Relaxed point defects in Ni4GaGe3 (Pm)

Each is one defect in a periodic cell, named by the atoms that it adds and removes. Nearby atoms may have rearranged, and its site needn't be the most stable one. Unless it was free, the lattice is the bulk crystal's, which may come from another functional.

One interstitial C atom (CGa6Ge18Ni24), relaxed in PBEsol with the lattice free:
49
Lattice="5.379 -3.4124 5.7864 -10.7789 0.002 -0.0178 -5.3772 -6.8108 -5.78" pbc="T T T"
Ni -10.729 -6.815 -4.765
Ni -5.358 -6.821 -4.738
Ni -13.408 -6.846 -4.044
Ni -7.989 -6.812 -4.024
Ge -11.743 -5.159 -3.406
Ge -6.364 -5.127 -3.375
Ga -9.737 -6.817 -2.434
Ga -4.367 -6.829 -2.412
Ga -9.696 -3.466 -2.417
Ga -4.387 -3.439 -2.381
Ni -8.078 -8.5 -1.832
Ni -2.696 -8.51 -1.825
Ni -8.069 -5.149 -1.767
Ni -2.702 -5.149 -1.823
Ni -10.849 -1.717 -1.153
Ni -10.838 -8.515 -1.114
Ni -5.43 -8.545 -1.094
Ni -10.863 -5.121 -1.127
Ni -5.456 -5.132 -1.067
Ni -5.435 -1.679 -1.107
Ge -7.028 -3.379 -0.583
Ge -7.024 -6.861 -0.542
Ge -1.669 -6.831 -0.531
Ge -1.688 -3.423 -0.543
Ge -9.125 -8.561 0.44
Ge -9.166 -5.123 0.411
Ge -9.136 -1.671 0.386
Ge -3.68 -8.554 0.452
Ge -3.71 -5.126 0.467
Ge -3.697 -1.684 0.458
Ni -5.306 -6.906 1.014
Ni 0.007 -3.392 1.028
Ni -5.32 -3.346 1.005
Ni 0.009 -6.853 1.059
Ni -8.032 -6.933 1.748
Ni -2.61 -6.84 1.744
Ni -2.621 -3.41 1.726
Ni -8.023 -3.26 1.709
C -8.014 -5.09 2.075
Ge -6.074 -5.127 2.34
Ge -0.967 -5.115 2.375
Ge -6.342 -1.673 2.383
Ge -0.989 -1.713 2.381
Ga -4.319 -3.375 3.372
Ga 1.004 -3.394 3.352
Ni -2.702 -5.121 3.93
Ni 2.674 -5.115 3.96
Ge -1.688 -3.418 5.225
Ge 3.719 -3.407 5.242
